Relaxed crystal structures

YSc2Te (Cmcm), relaxed in r2SCAN:
{"group": "Cmcm", "cell": {"a": 3.913, "b": 11.515, "c": 9.101}, "sites": [["Y", "4c", 0, 0.0526, 0.25], ["Sc", "8f", 0, 0.362, 0.0387], ["Te", "4c", 0, 0.7669, 0.25]]}

YSc2Te (Pnma), relaxed in r2SCAN:
{"group": "Pnma", "cell": {"a": 15.781, "b": 3.849, "c": 7.084}, "sites": [["Y", "4c", 0.0675, 0.25, 0.6472], ["Sc", "4c", 0.0642, 0.25, 0.1064], ["Sc", "4c", 0.7867, 0.25, 0.0684], ["Te", "4c", 0.8504, 0.25, 0.6488]]}

YSc2Te (Cmcm), relaxed in PBEsol:
{"group": "Cmcm", "cell": {"a": 3.803, "b": 11.42, "c": 9.043}, "sites": [["Y", "4c", 0, 0.0505, 0.25], ["Sc", "8f", 0, 0.3632, 0.0362], ["Te", "4c", 0, 0.7658, 0.25]]}

Y2CoSi2 (C2/m), relaxed in r2SCAN:
{"group": "C2/m", "cell": {"a": 10.43, "b": 4.149, "c": 9.994, "beta": 119.15}, "sites": [["Y", "4i", 0.001, 0, 0.328], ["Y", "4i", 0.1878, 0, 0.1027], ["Co", "4i", 0.2721, 0, 0.6259], ["Si", "4i", 0.3448, 0, 0.4349], ["Si", "4i", 0.4988, 0, 0.1263]]}

Y4AlSe2 (Cmcm), relaxed in r2SCAN:
{"group": "Cmcm", "cell": {"a": 4.008, "b": 13.388, "c": 13.793}, "sites": [["Y", "4a", 0, 0, 0], ["Y", "4c", 0, 0.437, 0.25], ["Y", "8f", 0, 0.2744, 0.6252], ["Al", "4c", 0, 0.1045, 0.25], ["Se", "8f", 0, 0.3623, 0.0591]]}

Y4AlSe2 (R-3m), relaxed in r2SCAN:
{"group": "R-3m", "cell": {"a": 3.892, "c": 42.462}, "sites": [["Al", "3a", 0, 0, 0], ["Y", "6c", 0, 0, 0.3808], ["Y", "6c", 0, 0, 0.1332], ["Se", "6c", 0, 0, 0.2432]]}

Y4AlSe2 (I4/mmm), relaxed in r2SCAN:
{"group": "I4/mmm", "cell": {"a": 3.948, "c": 23.391}, "sites": [["Al", "2a", 0, 0, 0], ["Y", "4e", 0, 0, 0.4283], ["Y", "4e", 0, 0, 0.1749], ["Se", "4e", 0, 0, 0.3024]]}
